Relaxed structures: Fm-3m Ir(100) on Fm-3m Ir2P(100)

2 cells of Ir(100) on 1 of Ir2P(100), with [010] along [011]; the film is strained by +2.1% and +2.1% in the plane and −1.5% along its normal. The learned potential PET-MAD placed the film on the substrate, for up to three pairs of terminations. DFT then relaxed up to 6 Å on each side of the interface, with the rest of the substrate held and the rest of the film rigid, and the same atoms of each slab alone.

The interface (Ir24P5), relaxed in r2SCAN+rVV10:
29
Lattice="3.911 0 0 0 3.911 0 0 0 40.32" pbc="T T F"
P 1.956 1.954 7.44
Ir 0.002 1.954 8.687
Ir 1.958 3.909 8.687
P 0.002 0 10.069
Ir 0.002 1.955 11.453
Ir 1.958 3.91 11.452
P 1.956 1.956 12.823
Ir 1.956 0 14.205
Ir 0 1.956 14.205
P 0 0.001 15.568
Ir 1.955 0.001 16.959
Ir 3.91 1.957 16.959
P 1.955 1.957 18.268
Ir 1.955 0.002 19.727
Ir 3.91 1.957 19.727
Ir 3.91 0.002 21.623
Ir 1.955 1.957 21.634
Ir 1.955 0.002 23.483
Ir 3.91 1.957 23.483
Ir 3.91 0.002 25.405
Ir 1.955 1.958 25.393
Ir 1.955 0.002 27.268
Ir 3.91 1.958 27.268
Ir 3.91 0.002 29.171
Ir 1.955 1.957 29.171
Ir 1.956 0 31.074
Ir 0.001 1.956 31.074
Ir 0.004 0 32.855
Ir 1.959 1.956 32.855

The strained slab of Fm-3m Ir(100) alone (Ir14), relaxed in r2SCAN+rVV10:
14
Lattice="3.911 0 0 0 3.911 0 0 0 25.6" pbc="T T F"
Ir 0 0.004 7.237
Ir 1.956 1.959 7.237
Ir 1.955 0.004 9.005
Ir 0 1.959 9.005
Ir 0 0.004 10.935
Ir 1.956 1.959 10.935
Ir 1.956 0.004 12.798
Ir 0 1.959 12.798
Ir 0 0.004 14.702
Ir 1.956 1.959 14.702
Ir 1.957 0.002 16.604
Ir 0.002 1.958 16.604
Ir 0.005 0.002 18.385
Ir 1.96 1.957 18.385
